Relaxed surfaces of Mg3ZnTe4 (P-43m)

Miller indices refer to the conventional cell with roughly a = 6.4 Å. A slab's termination, or an adsorbate's site, needn't be the most stable one. Unless it was free, the lattice is the bulk crystal's, which may come from another functional.

A (100) slab with CO added as an adsorbate (1 C, 6 Mg, 1 O, 8 Te and 2 Zn atoms), relaxed in r2SCAN+rVV10 with the first 11 atoms held:
18
Lattice="6.3527 0 0 0 6.3527 0 0 0 27.0254" pbc="T T F"
Te 4.98 1.701 7.498
Te 1.373 4.652 7.498
Mg 3.176 0 8.44
Zn 0 0 8.937
Mg 3.176 3.176 9.004
Te 1.634 1.444 10.644
Te 4.718 4.909 10.644
Mg 0 3.176 12.069
Mg 3.176 0 12.457
Te 4.909 1.634 13.881
Te 1.444 4.718 13.881
Mg 3.047 3.178 15.452
Zn 0.036 6.211 15.494
Mg 5.886 2.591 16.794
Te 1.785 1.23 16.99
Te 4.641 4.934 16.989
C 4.882 1.651 18.66
O 4.617 1.412 19.727

A (100) slab with CO added as an adsorbate (1 C, 6 Mg, 1 O, 8 Te and 2 Zn atoms), relaxed in r2SCAN+rVV10 with the first 11 atoms held:
18
Lattice="6.3527 0 0 0 6.3527 0 0 0 27.0254" pbc="T T F"
Te 4.98 1.701 7.498
Te 1.373 4.652 7.498
Mg 3.176 0 8.44
Zn 0 0 8.937
Mg 3.176 3.176 9.004
Te 1.634 1.444 10.644
Te 4.718 4.909 10.644
Mg 0 3.176 12.069
Mg 3.176 0 12.457
Te 4.909 1.634 13.881
Te 1.444 4.718 13.881
Mg 3.177 3.174 15.525
Zn 6.352 0.002 15.588
Mg 0.004 3.176 16.084
Te 1.702 1.37 17.03
Te 4.655 4.978 17.026
O 4.648 1.869 19.493
C 5.342 1.119 19.971

A (100) slab (6 Mg, 8 Te and 2 Zn atoms), relaxed in r2SCAN+rVV10 with the first 11 atoms held:
16
Lattice="6.3527 0 0 0 6.3527 0 0 0 27.0254" pbc="T T F"
Te 4.98 1.701 7.498
Te 1.373 4.652 7.498
Mg 3.176 0 8.44
Zn 0 0 8.937
Mg 3.176 3.176 9.004
Te 1.634 1.444 10.644
Te 4.718 4.909 10.644
Mg 0 3.176 12.069
Mg 3.176 0 12.457
Te 4.909 1.634 13.881
Te 1.444 4.718 13.881
Mg 3.173 3.174 15.523
Zn 6.349 6.349 15.589
Mg 6.349 3.175 16.094
Te 1.699 1.369 17.027
Te 4.646 4.98 17.027
